Relaxed surfaces of CaPbB2O6 (R-3)

Miller indices refer to the conventional cell with roughly a = 5.0 Å, c = 16.5 Å. A slab's termination, or an adsorbate's site, needn't be the most stable one. Unless it was free, the lattice is the bulk crystal's, which may come from another functional.

A (10-14) slab (8 B, 4 Ca, 24 O and 4 Pb atoms), relaxed in r2SCAN+rVV10:
40
Lattice="4.9429 0 0 0 7.891 0 0 0 25.699" pbc="T T F"
O 0.876 3.633 7.619
O 4.392 7.495 7.699
B 0.035 0.628 8.279
O 1.452 0.726 8.283
O 3.665 4.406 8.363
Ca 2.517 6.511 8.381
B 0.104 4.393 8.465
Pb 2.473 2.592 8.559
O 4.321 1.618 9.056
O 0.74 5.23 9.362
O 1.853 2.803 10.594
O 3.214 6.725 10.606
Ca 4.903 1.665 11.352
B 2.483 3.76 11.362
O 3.859 3.778 11.371
Pb 0.013 5.645 11.355
O 1.101 7.518 11.37
B 2.475 7.518 11.456
O 1.76 4.61 12.153
O 3.113 0.508 12.297
O 4.301 5.986 13.402
O 0.712 1.884 13.546
B 4.94 6.866 14.243
Pb 2.459 0.848 14.344
O 3.555 2.716 14.328
B 4.931 2.734 14.337
Ca 2.512 4.828 14.347
O 1.37 6.866 14.329
O 0.618 3.691 15.105
O 4.2 7.66 15.093
O 1.731 1.263 16.337
O 3.094 4.875 16.643
Pb 4.941 3.902 17.14
B 2.368 2.101 17.234
O 3.75 2.088 17.336
Ca 4.897 7.874 17.318
O 1.02 5.767 17.416
B 2.437 5.865 17.42
O 3.022 6.889 18
O 1.595 2.861 18.08
